Relaxed point defects in YSb (Fm-3m)

Each is one defect in a periodic cell, named by the atoms that it adds and removes. Nearby atoms may have rearranged, and its site needn't be the most stable one. Unless it was free, the lattice is the bulk crystal's, which may come from another functional.

One interstitial H atom (HSb16Y16), relaxed in r2SCAN+rVV10 with the lattice free:
33
Lattice="-6.1812 6.1812 6.1812 -6.1812 -6.1812 6.1812 6.1812 -6.1812 6.1813" pbc="T T T"
Sb -0.035 -0.025 3.019
Y -3.252 -3.242 6.054
Y -0.053 -0.043 6.111
Sb -0.106 -3.135 6.162
Y 2.986 -3.117 6.18
Sb -3.144 -0.096 6.162
Y -3.126 2.995 6.18
Sb -3.144 -3.135 9.2
Sb -0.148 -0.139 9.158
Sb -0.035 -6.278 9.272
Y -3.126 -6.224 9.323
Y 3.055 -6.155 9.253
Y -0.053 -3.186 9.253
Y -6.234 -3.117 9.323
Sb 3.037 -3.063 9.272
Sb -6.287 -0.025 9.272
Y -3.196 -0.043 9.253
Sb -3.073 3.046 9.272
Y -6.164 3.065 9.253
Y -3.126 -3.117 12.292
Sb -0.035 -3.063 12.343
Sb -3.073 -0.025 12.343
Sb -3.144 -6.206 12.415
Y -0.053 -6.155 12.361
Sb -6.216 -3.135 12.415
Y -6.164 -0.043 12.361
Sb -0.148 -9.202 12.457
Sb -9.212 -0.139 12.457
Sb -3.031 -3.021 15.339
Y -3.252 -6.099 15.561
Y -6.108 -3.242 15.561
H -4.68 -4.67 16.989
Y -6.108 -6.099 18.417
